Relaxed point defects in DyLuS2Cs2Se2 (Pm)

Each is one defect in a periodic cell, named by the atoms that it adds and removes. Nearby atoms may have rearranged, and its site needn't be the most stable one. Unless it was free, the lattice is the bulk crystal's, which may come from another functional.

Se in place of one Cs atom (Cs11Dy6Lu6S12Se13, charge -1), loosely relaxed in r2SCAN+rVV10:
48
Lattice="7.0752 -8.1713 0.0001 2.3577 8.1713 -8.1622 4.7174 8.1713 8.1623" pbc="T T T"
S 3.607 6.153 -6.862
S 7.076 4.113 -6.836
Cs 8.196 2.108 -4.264
Cs 8.251 -2.028 -4.248
Cs 4.744 4.491 -4.197
Cs 8.156 6.175 -4.192
Cs 4.663 11.907 -4.178
Se 3.759 8.214 -3.732
Se 5.893 -2.04 -1.663
Se 2.417 0.001 -1.653
Se 9.702 0.006 -1.619
Se 5.894 2.092 -1.61
Se 2.46 4.122 -1.594
Se 9.484 4.083 -1.558
Se 12.938 6.09 -1.628
Se 9.464 8.167 -1.559
Se 5.924 10.194 -1.457
Se 5.948 6.147 -1.441
Dy 7.118 -4.086 -0.054
Lu 3.534 -2.051 -0.071
Dy 7.014 -0.007 -0.049
Lu 3.526 2.031 -0.034
Dy 7.132 4.079 0.04
Lu 10.636 6.139 -0.012
Lu 10.642 10.221 -0.027
Dy 7.131 12.273 -0.002
Lu 10.705 2.11 0.068
Lu 3.632 6.062 0.078
Dy 7.122 8.189 0.095
S 4.715 -0.022 1.322
S 1.212 2.051 1.299
S 11.789 8.181 1.349
S 8.304 -2.017 1.359
S 8.314 1.959 1.387
S 4.715 4.029 1.442
S 11.806 4.124 1.421
S 8.349 6.117 1.484
S 4.707 8.179 1.482
S 8.37 10.278 1.468
Cs 9.443 4.031 3.941
Cs 9.505 8.246 3.937
Cs 9.397 -0.08 3.96
Cs 5.694 1.877 3.981
Cs 5.892 6.087 3.974
Cs 5.974 10.277 3.975
Se 10.606 2.039 6.518
Se 7.121 4.046 6.521
Dy 4.752 8.168 8.129

Se in place of one Cs atom (Cs11Dy6Lu6S12Se13, charge -3), loosely relaxed in r2SCAN+rVV10:
48
Lattice="7.0752 -8.1713 0.0001 2.3577 8.1713 -8.1622 4.7174 8.1713 8.1623" pbc="T T T"
Dy 9.423 -0.012 -8.132
S 7.098 4.145 -6.703
S 3.586 6.211 -6.66
Cs 8.228 -2.07 -4.218
Cs 8.394 2.161 -4.231
Cs 4.781 4.224 -4.183
Cs 8.309 6.576 -4.22
Cs 5.16 8.436 -4.237
Se 9.532 0 -1.761
Se 5.83 -2.163 -1.687
Se 2.295 -0.076 -1.659
Se 5.885 2.021 -1.741
Se 2.325 4.04 -1.705
Se 9.505 4.163 -1.634
Se 5.934 6.18 -1.607
Se 12.914 6.129 -1.527
Se 5.931 10.228 -1.395
Se 9.455 8.179 -1.336
Dy 7.088 -0.035 -0.133
Lu 3.544 2.011 -0.122
Lu 10.63 2.044 -0.059
Lu 3.526 6.146 -0.12
Dy 7.077 -4.094 -0.024
Lu 3.515 -2.066 -0.024
Dy 7.057 4.03 -0.015
Lu 10.59 6.117 0.075
Dy 7.052 8.168 0.109
Lu 10.577 10.224 0.132
Dy 7.054 12.267 0.132
S 4.7 -0.035 1.135
S 4.597 4.117 1.112
S 8.338 1.954 1.163
S 8.293 -2.055 1.335
S 1.251 2.046 1.358
S 4.59 8.092 1.428
S 11.675 4.062 1.501
S 8.233 6.038 1.467
S 11.789 8.178 1.509
S 8.25 10.224 1.609
Se 5.922 2.124 3.851
Cs 2.689 3.943 3.942
Cs 9.111 0.13 3.961
Cs 9.031 3.796 3.97
Cs 5.823 5.708 3.963
Cs 9.379 8.048 3.966
Cs 5.693 10.092 3.978
Se 10.516 2.013 6.648
Se 7.046 4.04 6.801

Se in place of one Cs atom (Cs11Dy6Lu6S12Se13, charge +2, atomic moments summing to 0.6 μB), loosely relaxed in r2SCAN+rVV10:
48
Lattice="7.0752 -8.1713 0.0001 2.3577 8.1713 -8.1622 4.7174 8.1713 8.1623" pbc="T T T"
S 7.035 4.116 -6.8
S 3.583 6.127 -6.783
Cs 8.295 6.208 -4.294
Cs 4.798 8.221 -4.308
Cs 8.263 -2 -4.18
Cs 8.315 2.102 -4.226
Cs 4.735 4.108 -4.219
Se 8.215 10.166 -2.34
Se 5.878 2.04 -1.665
Se 2.372 4.082 -1.664
Se 9.512 8.163 -1.653
Se 5.812 10.263 -1.692
Se 5.796 -2.079 -1.637
Se 2.374 -0.09 -1.627
Se 9.515 0.051 -1.635
Se 9.549 4.099 -1.602
Se 12.902 6.105 -1.589
Se 5.921 6.182 -1.648
Dy 7.092 -4.086 -0.067
Dy 7.076 -0.002 -0.075
Lu 3.534 2.067 -0.074
Dy 7.045 4.071 -0.07
Lu 3.531 6.107 -0.092
Lu 3.618 -1.887 0.075
Lu 10.459 2.016 0.064
Lu 10.674 5.991 0.098
Dy 7.032 8.09 0.078
Lu 10.726 10.208 0.119
Dy 7.055 12.334 0.096
S 8.292 -2.043 1.317
S 1.201 2.039 1.334
S 4.686 4.089 1.277
S 8.279 10.212 1.318
S 4.723 0.059 1.352
S 8.23 2.034 1.38
S 11.776 4.023 1.435
S 8.294 6.129 1.374
S 11.759 8.142 1.385
S 4.68 8.177 1.351
Cs 2.421 4.089 3.805
Cs 9.398 0.006 3.861
Cs 9.357 4.016 3.898
Cs 5.838 5.996 3.871
Cs 9.419 8.17 3.943
Cs 5.905 10.148 3.984
Se 10.528 2.025 6.549
Se 7.074 4.034 6.498
Dy 4.732 8.184 8.108

Se in place of one Cs atom (Cs11Dy6Lu6S12Se13, charge -2, atomic moments summing to 0.6 μB), relaxed in r2SCAN+rVV10:
48
Lattice="7.0752 -8.1713 0.0001 2.3577 8.1713 -8.1622 4.7174 8.1713 8.1623" pbc="T T T"
Dy 9.422 -0.005 -8.145
S 7.082 4.128 -6.714
S 3.573 6.185 -6.693
Cs 8.242 -2.056 -4.21
Cs 8.363 2.124 -4.228
Cs 4.757 4.183 -4.197
Cs 8.301 6.472 -4.213
Cs 5.069 8.38 -4.232
Se 5.848 -2.126 -1.661
Se 9.501 -0.007 -1.688
Se 5.886 2.021 -1.723
Se 2.339 4.056 -1.668
Se 2.319 -0.058 -1.639
Se 9.498 4.138 -1.626
Se 5.911 6.176 -1.615
Se 12.922 6.129 -1.544
Se 5.902 10.231 -1.45
Se 9.451 8.181 -1.39
Dy 7.075 -0.022 -0.098
Lu 3.549 2.019 -0.107
Dy 7.066 4.057 -0.061
Lu 3.535 6.121 -0.078
Dy 7.072 -4.096 -0.017
Lu 3.525 -2.061 -0.02
Lu 10.614 2.032 -0.031
Lu 10.595 6.123 0.05
Dy 7.055 8.172 0.077
Lu 10.582 10.221 0.099
Dy 7.051 12.265 0.093
S 4.691 -0.021 1.194
S 8.289 2.001 1.226
S 4.65 4.086 1.184
S 8.291 -2.054 1.351
S 1.248 2.044 1.361
S 8.238 6.061 1.438
S 4.613 8.108 1.429
S 11.693 4.071 1.476
S 11.78 8.176 1.479
S 8.247 10.222 1.555
Se 5.914 2.043 3.926
Cs 2.643 3.961 3.933
Cs 9.161 0.108 3.966
Cs 9.101 3.857 3.964
Cs 5.837 5.778 3.955
Cs 9.392 8.075 3.954
Cs 5.749 10.124 3.978
Se 10.529 2.023 6.627
Se 7.055 4.052 6.746

Se in place of one Dy atom (Cs12Dy5Lu6S12Se13, charge +1), loosely relaxed in r2SCAN+rVV10:
48
Lattice="7.0752 -8.1713 0.0001 2.3577 8.1713 -8.1622 4.7174 8.1713 8.1623" pbc="T T T"
S 7.051 4.064 -6.754
S 3.573 6.142 -6.791
Cs 8.286 -2.013 -4.215
Cs 8.28 2.04 -4.208
Cs 4.725 4.121 -4.196
Cs 8.242 6.145 -4.197
Cs 4.698 8.183 -4.238
Se 5.844 -2.087 -1.604
Se 9.463 0.014 -1.584
Se 5.829 2.031 -1.604
Se 2.381 4.091 -1.584
Se 9.506 4.128 -1.584
Se 5.869 6.139 -1.595
Se 9.479 8.168 -1.558
Se 5.885 10.262 -1.596
Se 2.179 -0.017 -1.506
Se 13.048 6.306 -1.478
Dy 7.121 -4.073 0.046
Lu 3.55 -2.107 0.038
Dy 7.065 -0.004 -0.027
Lu 3.527 2.085 0.04
Lu 10.615 2.054 -0.013
Dy 7.086 4.082 -0.029
Lu 3.536 6.153 -0.022
Dy 7.063 8.168 -0.016
Dy 7.124 12.241 0.046
Lu 10.576 6.149 0.07
Lu 10.592 10.173 0.059
S 8.286 -2.037 1.421
S 4.675 -0.009 1.365
S 1.211 2.042 1.39
S 8.272 2.042 1.391
S 4.691 4.096 1.39
S 11.776 4.092 1.395
S 8.263 6.118 1.44
S 4.69 8.181 1.399
S 11.761 8.165 1.439
S 8.282 10.2 1.443
Cs 9.421 -0.005 3.921
Cs 2.373 4.11 3.95
Cs 5.891 6.082 3.932
Cs 5.89 10.241 3.934
Cs 5.9 2.006 3.954
Cs 9.475 4.014 3.953
Cs 9.375 8.151 3.982
Se 7.146 4.038 6.584
Se 10.689 1.855 6.683
Se 4.724 8.157 7.996

Se in place of one Dy atom (Cs12Dy5Lu6S12Se13, charge -1), loosely relaxed in r2SCAN+rVV10:
48
Lattice="7.0752 -8.1713 0.0001 2.3577 8.1713 -8.1622 4.7174 8.1713 8.1623" pbc="T T T"
S 7.101 4.029 -6.705
S 3.684 5.92 -6.625
Cs 8.316 1.953 -4.265
Cs 4.656 8.168 -4.278
Cs 8.29 -2.005 -4.249
Cs 8.271 6.112 -4.171
Cs 4.785 3.967 -4.144
Se 9.471 0.006 -1.559
Se 2.402 4.098 -1.58
Se 9.467 4.091 -1.569
Se 12.845 5.988 -1.583
Se 5.856 6.135 -1.6
Se 9.456 8.171 -1.565
Se 5.866 10.231 -1.581
Se 5.876 -2.074 -1.53
Se 2.536 -0.013 -1.527
Se 5.869 2.018 -1.537
Dy 7.074 -0.015 0.016
Lu 10.612 2.062 0
Dy 7.082 4.08 -0.008
Lu 3.535 6.142 0.001
Dy 7.044 8.184 -0.016
Dy 7.165 -4.1 0.099
Lu 3.531 -2.125 0.135
Lu 3.514 2.101 0.111
Lu 10.561 6.173 0.097
Lu 10.589 10.14 0.11
Dy 7.135 12.269 0.107
S 8.285 2.055 1.434
S 4.732 4.137 1.431
S 11.74 4.076 1.441
S 8.209 6.128 1.421
S 4.68 8.176 1.407
S 8.308 -2.005 1.456
S 4.719 0.003 1.456
S 1.319 2.194 1.492
S 11.593 8.149 1.475
S 8.234 10.17 1.451
Cs 9.384 4.192 3.932
Cs 9.445 0.025 3.968
Cs 5.894 2.061 4
Cs 2.366 4.091 3.961
Cs 5.89 6.163 4.005
Cs 9.412 8.152 3.98
Cs 5.904 10.221 3.993
Se 10.478 2.227 6.539
Se 7.111 4.067 6.634
Se 4.692 8.19 6.801

Se in place of one Dy atom (Cs12Dy5Lu6S12Se13, charge -3), loosely relaxed in r2SCAN+rVV10:
48
Lattice="7.0752 -8.1713 0.0001 2.3577 8.1713 -8.1622 4.7174 8.1713 8.1623" pbc="T T T"
Se 2.227 7.168 -6.874
S 7.11 4.064 -6.815
S 4.069 5.797 -6.477
Cs 8.353 1.799 -4.472
Cs 8.257 6.081 -4.258
Cs 4.672 8.217 -4.301
Cs 8.166 -2.225 -4.098
Cs 4.924 3.835 -4.117
Se 12.751 6.058 -1.78
Se 9.391 4.038 -1.653
Se 9.38 8.214 -1.679
Se 5.949 -2.001 -1.577
Se 2.474 0.016 -1.59
Se 9.483 0.001 -1.609
Se 5.975 2.019 -1.563
Se 2.482 4.095 -1.631
Se 5.86 6.175 -1.637
Se 5.849 10.291 -1.585
Dy 7.123 -4.196 -0.053
Lu 3.616 -1.972 -0.103
Lu 10.605 6.174 -0.097
Lu 10.619 10.267 -0.11
Dy 7.139 0.008 0.019
Lu 3.526 2.015 -0.031
Lu 10.611 2.083 -0.045
Dy 7.079 4.129 -0.028
Lu 3.555 6.137 -0.013
Dy 7.064 8.283 -0.027
Dy 7.01 12.599 0.065
S 8.324 -2.016 1.404
S 4.758 0.029 1.411
S 8.289 2.091 1.427
S 1.393 2.257 1.424
S 4.738 4.15 1.387
S 11.653 4.083 1.393
S 8.214 6.183 1.36
S 4.669 8.202 1.375
S 11.447 8.21 1.352
S 8.224 10.299 1.367
Cs 2.33 4.066 3.922
Cs 9.33 4.247 3.931
Cs 9.415 8.183 3.947
Cs 9.438 0.072 3.978
Cs 5.836 2.128 3.956
Cs 5.832 6.255 4.036
Cs 5.891 10.188 4.008
Se 10.509 2.187 6.443
Se 7.017 4.195 6.555

Se in place of one Dy atom (Cs12Dy5Lu6S12Se13, charge -2, atomic moments summing to 0.6 μB), loosely relaxed in r2SCAN+rVV10:
48
Lattice="7.0752 -8.1713 0.0001 2.3577 8.1713 -8.1622 4.7174 8.1713 8.1623" pbc="T T T"
S 7.093 4.006 -6.688
S 3.698 5.899 -6.588
Cs 8.269 -2.019 -4.264
Cs 8.316 1.912 -4.283
Cs 4.653 8.148 -4.269
Cs 8.274 6.084 -4.17
Cs 4.789 3.928 -4.143
Se 2.692 -0.079 -1.557
Se 9.455 -0.023 -1.555
Se 9.426 4.045 -1.569
Se 2.408 4.066 -1.564
Se 12.83 5.967 -1.569
Se 5.842 6.106 -1.605
Se 9.421 8.158 -1.584
Se 5.844 10.195 -1.574
Se 5.897 -2.061 -1.523
Se 5.906 2.009 -1.536
Dy 7.074 -0.033 0.04
Lu 10.595 2.039 0.008
Dy 7.074 4.074 0.013
Lu 3.534 6.124 0.017
Lu 10.618 6.158 0.035
Dy 7.035 8.169 -0.01
Dy 7.126 -4.158 0.062
Lu 3.523 -2.136 0.137
Lu 3.537 2.049 0.101
Lu 10.572 10.131 0.096
Dy 7.084 12.317 0.066
S 8.3 -2.039 1.45
S 4.721 4.123 1.441
S 11.704 4.058 1.445
S 8.207 6.131 1.401
S 4.666 8.162 1.419
S 8.215 10.164 1.43
S 4.727 -0.021 1.495
S 8.285 2.043 1.463
S 1.356 2.209 1.518
S 11.597 8.146 1.455
Cs 9.331 4.276 3.907
Cs 9.451 8.165 3.94
Cs 9.486 0.002 4.039
Cs 5.895 2.076 4.011
Cs 2.379 4.11 4
Cs 5.922 10.27 3.967
Cs 5.859 6.212 4.092
Se 10.307 2.337 6.452
Se 7.08 4.075 6.639
Se 4.914 8.602 6.772

Se in place of one Lu atom (Cs12Dy6Lu5S12Se13, charge +1), loosely relaxed in r2SCAN+rVV10:
48
Lattice="7.0752 -8.1713 0.0001 2.3577 8.1713 -8.1622 4.7174 8.1713 8.1623" pbc="T T T"
Dy 9.389 0.015 -8.086
S 3.583 6.134 -6.753
S 7.037 4.074 -6.735
Cs 8.282 -2.102 -4.213
Cs 8.196 2.029 -4.176
Cs 4.716 4.12 -4.234
Cs 8.27 6.153 -4.186
Cs 4.756 8.198 -4.217
Se 5.906 -2.079 -1.597
Se 9.442 -0.037 -1.602
Se 9.432 4.078 -1.6
Se 5.866 6.132 -1.594
Se 12.979 6.168 -1.589
Se 9.468 8.186 -1.588
Se 5.872 10.226 -1.595
Se 2.469 0.156 -1.479
Se 5.695 2.032 -1.527
Se 2.47 3.917 -1.488
Se 3.536 2.029 -0.171
Lu 3.585 -2.064 0.044
Dy 7.098 -0.064 0.041
Lu 10.601 2.047 -0.031
Dy 7.083 4.131 0.041
Lu 10.609 6.125 -0.022
Lu 3.58 6.153 0.035
Dy 7.086 8.197 -0.021
Lu 10.594 10.217 -0.017
Dy 7.083 12.267 -0.013
Dy 7.048 -4.113 0.063
S 8.3 -2.061 1.425
S 4.708 -0.025 1.374
S 8.277 2.036 1.383
S 4.708 4.132 1.385
S 11.754 4.089 1.373
S 8.286 6.142 1.415
S 4.691 8.183 1.395
S 11.736 8.164 1.418
S 8.286 10.226 1.422
S 1.18 2.041 1.462
Cs 5.875 2.055 3.925
Cs 9.44 4.056 3.948
Cs 9.431 8.132 3.927
Cs 5.873 10.219 3.922
Cs 9.425 0.018 3.958
Cs 2.389 4.086 3.953
Cs 5.91 6.163 3.955
Se 10.604 2.042 6.596
Se 7.117 4.141 6.572

Se in place of one Lu atom (Cs12Dy6Lu5S12Se13, charge -1), relaxed in r2SCAN+rVV10:
48
Lattice="7.0752 -8.1713 0.0001 2.3577 8.1713 -8.1622 4.7174 8.1713 8.1623" pbc="T T T"
Dy 9.396 0.032 -8.061
S 7.003 4 -6.73
S 3.533 6.098 -6.699
Cs 8.181 -1.93 -4.232
Cs 8.226 2.013 -4.181
Cs 4.722 4.077 -4.172
Cs 4.731 8.196 -4.242
Cs 8.316 5.988 -4.132
Se 2.303 -0.198 -1.577
Se 6.032 2.025 -1.572
Se 2.282 4.336 -1.633
Se 5.884 6.138 -1.575
Se 12.942 6.126 -1.575
Se 9.439 8.164 -1.599
Se 5.856 10.213 -1.563
Se 5.869 -2.073 -1.545
Se 9.437 -0.006 -1.524
Se 9.445 4.058 -1.533
Se 3.506 2.057 -1.41
Lu 10.584 2.037 0.026
Lu 10.604 6.114 -0.006
Dy 7.078 8.188 0.004
Lu 10.582 10.205 -0.027
Dy 7.066 12.263 0.009
Dy 7.068 -4.16 0.104
Lu 3.593 -2.086 0.121
Dy 7.047 -0.09 0.14
Dy 7.047 4.137 0.123
Lu 3.604 6.159 0.102
S 11.751 4.095 1.427
S 4.712 8.237 1.448
S 11.687 8.159 1.395
S 8.28 10.212 1.429
S 8.062 -6.156 1.526
S 8.324 -2.091 1.482
S 8.28 2.037 1.477
S 4.795 4.299 1.491
S 8.314 6.173 1.451
S 4.802 -0.282 1.553
Cs 5.804 2.019 3.881
Cs 2.399 3.993 3.906
Cs 9.441 -0.015 3.985
Cs 9.42 4.093 3.996
Cs 5.886 6.141 3.973
Cs 9.417 8.207 3.999
Cs 5.917 10.257 3.983
Se 10.597 2.03 6.579
Se 7.081 4.079 6.589

Se in place of one Lu atom (Cs12Dy6Lu5S12Se13, charge -3), loosely relaxed in r2SCAN+rVV10:
48
Lattice="7.0752 -8.1713 0.0001 2.3577 8.1713 -8.1622 4.7174 8.1713 8.1623" pbc="T T T"
S 7.034 4.03 -6.845
S 3.614 6.123 -6.758
S 9.887 2.044 -6.147
Cs 8.247 -1.792 -4.305
Cs 4.801 8.21 -4.295
Cs 4.766 4.096 -4.186
Cs 8.427 5.88 -4.247
Cs 7.851 2.056 -3.925
Se 2.362 4.413 -1.85
Se 2.403 -0.275 -1.756
Se 5.98 6.167 -1.675
Se 9.489 8.155 -1.67
Se 5.948 -2.07 -1.619
Se 9.513 0.094 -1.578
Se 9.528 4.066 -1.568
Se 12.984 6.126 -1.614
Se 5.929 10.228 -1.613
Se 5.749 2.035 -1.412
Lu 3.599 6.11 -0.09
Dy 7.258 -4.144 -0.021
Lu 3.629 -2.039 -0.042
Dy 7.029 0.008 0.014
Dy 0.184 0.067 -0.022
Lu 10.67 2.053 -0.002
Dy 7.029 4.061 0.001
Lu 10.657 6.14 -0.04
Dy 7.132 8.17 -0.025
Lu 10.656 10.209 -0.05
Dy 7.132 12.277 -0.036
Se 2.208 2.051 0.642
S 11.739 8.165 1.309
S 8.406 -2.074 1.391
S 8.345 2.054 1.441
S 11.829 4.117 1.406
S 4.857 4.383 1.438
S 8.359 6.165 1.394
S 4.765 8.238 1.375
S 8.329 10.218 1.395
S 4.898 -0.37 1.557
Cs 5.837 2.008 3.795
Cs 9.522 -0.032 3.917
Cs 2.49 4.008 3.851
Cs 9.49 4.128 3.949
Cs 5.91 6.115 3.924
Cs 9.455 8.21 4.01
Cs 6.019 10.24 4.033
Se 10.653 2.033 6.534
Se 7.123 4.007 6.518

Se in place of one Lu atom (Cs12Dy6Lu5S12Se13, charge -2, atomic moments summing to 0.6 μB), loosely relaxed in r2SCAN+rVV10:
48
Lattice="7.0752 -8.1713 0.0001 2.3577 8.1713 -8.1622 4.7174 8.1713 8.1623" pbc="T T T"
Dy 9.444 0.014 -8.084
S 7.036 3.99 -6.738
S 3.542 6.073 -6.674
Cs 8.14 -1.848 -4.269
Cs 4.733 8.173 -4.237
Cs 4.676 0.084 -4.077
Cs 8.181 2.023 -4.136
Cs 4.735 4.034 -4.106
Cs 8.34 5.951 -4.143
Se 2.263 4.528 -1.718
Se 2.297 -0.347 -1.583
Se 5.914 6.146 -1.579
Se 12.936 6.103 -1.574
Se 9.457 8.167 -1.608
Se 5.88 10.206 -1.562
Se 5.868 -2.077 -1.538
Se 9.487 0.021 -1.518
Se 6.052 2.02 -1.532
Se 9.497 4.065 -1.531
Se 3.028 2.128 -1.392
Lu 10.608 2.04 0.021
Lu 10.603 6.122 -0.003
Dy 7.107 8.171 0.013
Lu 10.602 10.205 -0.011
Dy 7.087 12.259 0.01
Dy 7.133 -4.156 0.08
Lu 3.614 -2.095 0.131
Dy 7.039 -0.034 0.088
Dy 7.04 4.074 0.067
Lu 3.614 6.164 0.09
S 11.765 4.11 1.421
S 4.731 8.236 1.441
S 11.698 8.162 1.375
S 8.295 10.208 1.437
S 8.349 -2.083 1.479
S 8.315 2.039 1.496
S 4.794 4.298 1.478
S 8.325 6.166 1.452
S 8.018 -6.173 1.58
S 4.823 -0.302 1.579
Cs 5.809 2.011 3.866
Cs 2.408 3.975 3.899
Cs 5.849 10.281 3.946
Cs 9.462 -0.036 3.984
Cs 9.427 4.121 4
Cs 5.894 6.114 3.955
Se 10.617 2.024 6.582
Se 7.096 4.039 6.592

Cs in place of one S atom (Cs13Dy6Lu6S11Se12, charge +3), relaxed in r2SCAN+rVV10:
48
Lattice="7.0752 -8.1713 0.0001 2.3577 8.1713 -8.1622 4.7174 8.1713 8.1623" pbc="T T T"
Dy 2.375 8.188 -8.139
S 6.961 4.191 -6.773
S 3.684 6.136 -6.753
Cs 8.198 -1.972 -4.293
Cs 8.209 2.086 -4.225
Cs 4.718 4.039 -4.185
Cs 4.725 8.161 -4.08
Cs 8.395 5.954 -3.952
Se 9.715 0.026 -1.681
Se 2.221 4.37 -1.685
Se 5.888 6.089 -1.558
Se 9.477 8.133 -1.558
Se 5.896 10.198 -1.557
Se 9.478 4.019 -1.511
Se 12.988 6.13 -1.525
Se 5.793 -1.92 -1.45
Se 2.499 0.022 -1.431
Se 5.797 1.945 -1.432
Lu 3.288 -2.431 -0.315
Dy 7.526 0.024 -0.292
Lu 3.288 2.467 -0.301
Lu 10.622 6.11 0.025
Dy 7.114 8.145 0.045
Lu 10.619 10.112 0.035
Dy 6.985 -4.014 0.066
Lu 10.701 2.077 0.066
Dy 7.101 4.061 0.052
Lu 3.628 6.168 0.069
Dy 7.021 12.217 0.06
S 8.229 -1.926 1.414
Cs 4.696 -0.09 1.429
S 8.258 1.952 1.418
S 1.304 2.089 1.419
S 4.628 4.018 1.387
S 4.712 8.163 1.434
S 11.78 8.174 1.422
S 8.3 10.202 1.433
S 11.774 4.075 1.453
S 8.295 6.088 1.451
Cs 9.498 0.022 4.018
Cs 2.399 4.131 4.012
Cs 9.504 4.086 3.983
Cs 5.896 6.15 3.97
Cs 9.422 8.165 3.953
Cs 5.908 10.177 3.993
Cs 5.948 2.044 4.069
Se 6.983 3.854 6.462
Se 10.611 2.085 6.644

Cs in place of one Se atom (Cs13Dy6Lu6S12Se11, charge +3), relaxed in r2SCAN+rVV10:
48
Lattice="7.0752 -8.1713 0.0001 2.3577 8.1713 -8.1622 4.7174 8.1713 8.1623" pbc="T T T"
S 7.028 4.133 -6.83
S 3.546 6.137 -6.787
Cs 8.138 2.185 -4.465
Cs 8.209 -2.049 -4.361
Cs 4.711 8.175 -4.359
Cs 4.707 4.031 -4.249
Cs 8.261 6.068 -4.134
Se 5.944 -1.927 -1.579
Se 2.373 0.008 -1.619
Cs 9.43 0.045 -1.594
Se 5.958 1.921 -1.58
Se 9.522 3.944 -1.568
Se 2.441 4.199 -1.562
Se 5.746 6.106 -1.579
Se 12.928 6.126 -1.613
Se 9.421 8.16 -1.603
Se 5.722 10.178 -1.574
Lu 3.46 -2.076 -0.061
Lu 3.456 2.009 -0.068
Dy 7.121 12.283 -0.055
Dy 7.06 -4.053 -0.047
Dy 7.155 4.02 -0.047
Lu 10.601 6.215 -0.044
Dy 7.052 8.156 -0.015
Lu 10.593 10.226 -0.049
Dy 6.688 -0.014 0.309
Lu 10.812 2.366 0.304
Lu 3.747 5.768 0.303
S 8.351 -1.943 1.293
S 8.354 1.929 1.301
S 8.265 6.091 1.348
S 4.565 8.154 1.282
S 1.196 2.072 1.373
S 11.744 8.201 1.36
S 8.248 10.21 1.352
S 4.464 -0.021 1.491
S 4.812 3.846 1.495
S 11.853 4.27 1.502
Cs 9.394 8.156 3.898
Cs 9.45 0.018 3.977
Cs 2.358 4.118 3.957
Cs 9.394 4.121 3.97
Cs 5.902 6.17 3.957
Cs 5.926 10.225 3.988
Cs 5.907 2.007 4.063
Se 10.585 2.09 6.539
Se 7.088 4.095 6.534
Dy 11.763 0.021 8.096

Cs in place of one Dy atom (Cs13Dy5Lu6S12Se12, charge -2), relaxed in r2SCAN+rVV10:
48
Lattice="7.0752 -8.1713 0.0001 2.3577 8.1713 -8.1622 4.7174 8.1713 8.1623" pbc="T T T"
Cs 9.426 0.03 -7.662
S 7.121 4.013 -6.795
S 3.848 5.68 -6.564
Cs 8.266 -2.025 -4.294
Cs 8.309 1.954 -4.308
Cs 8.266 6.062 -4.262
Cs 4.72 8.153 -4.277
Cs 4.853 3.821 -4.182
Se 2.446 4.108 -1.65
Se 5.857 6.111 -1.664
Se 9.385 8.157 -1.667
Se 5.944 -2.023 -1.594
Se 2.542 0.005 -1.567
Se 9.478 -0.001 -1.62
Se 5.955 2.019 -1.576
Se 9.426 4.038 -1.632
Se 12.837 6.025 -1.573
Se 5.839 10.186 -1.63
Lu 10.564 10.201 -0.05
Dy 7.125 -4.095 -0.041
Lu 3.563 -2.075 -0.005
Dy 7.113 -0.008 0.006
Lu 10.609 2.049 -0.025
Lu 3.584 2.062 -0.01
Dy 7.082 4.091 -0.026
Lu 3.557 6.131 -0.027
Lu 10.553 6.13 -0.034
Dy 7.038 8.167 -0.033
Dy 7.062 12.255 0.006
S 8.326 -1.983 1.402
S 4.731 -0.008 1.413
S 8.304 2.056 1.425
S 11.708 4.07 1.409
S 4.756 4.151 1.381
S 8.184 6.113 1.383
S 4.66 8.176 1.383
S 8.18 10.167 1.377
S 11.223 8.163 1.491
S 1.525 2.488 1.564
Cs 5.861 2.087 3.926
Cs 9.382 4.214 3.922
Cs 9.466 0.032 4.02
Cs 2.451 4.233 4.008
Cs 5.847 6.229 4.045
Cs 9.351 8.146 4.035
Cs 5.881 10.192 4.018
Se 10.474 2.223 6.469
Se 7.049 4.112 6.543

Cs in place of one Dy atom (Cs13Dy5Lu6S12Se12, charge -1, atomic moments summing to 0.6 μB), relaxed in r2SCAN+rVV10:
48
Lattice="7.0752 -8.1713 0.0001 2.3577 8.1713 -8.1622 4.7174 8.1713 8.1623" pbc="T T T"
Cs 9.424 0.031 -7.703
S 7.126 4.006 -6.797
S 3.843 5.696 -6.57
Cs 8.279 -2.028 -4.279
Cs 8.314 1.961 -4.293
Cs 8.261 6.069 -4.261
Cs 4.725 8.144 -4.268
Cs 4.851 3.838 -4.18
Se 5.862 6.107 -1.66
Se 9.392 8.159 -1.653
Se 5.931 -2.036 -1.598
Se 2.544 0.005 -1.561
Se 9.477 -0.001 -1.616
Se 5.955 2.009 -1.59
Se 9.44 4.047 -1.631
Se 2.444 4.103 -1.642
Se 12.822 6.034 -1.57
Se 5.837 10.206 -1.621
Dy 7.137 -4.076 -0.026
Lu 3.569 -2.096 0.011
Dy 7.117 -0.004 0.011
Lu 10.606 2.045 -0.012
Lu 3.607 2.083 0.001
Dy 7.077 4.088 -0.027
Lu 3.56 6.141 -0.034
Lu 10.512 6.125 -0.013
Dy 7.033 8.165 -0.041
Lu 10.555 10.207 -0.045
Dy 7.083 12.239 0.035
S 8.33 -1.991 1.396
S 4.728 -0.012 1.398
S 8.296 2.059 1.417
S 11.712 4.079 1.399
S 4.758 4.154 1.383
S 8.179 6.115 1.39
S 4.664 8.177 1.382
S 8.19 10.157 1.381
S 11.244 8.164 1.502
S 1.526 2.465 1.557
Cs 5.867 2.077 3.927
Cs 9.38 4.201 3.909
Cs 9.444 0.041 3.991
Cs 2.456 4.233 3.994
Cs 5.85 6.215 4.019
Cs 9.332 8.147 4.023
Cs 5.875 10.207 4.003
Se 10.462 2.22 6.474
Se 7.051 4.107 6.544
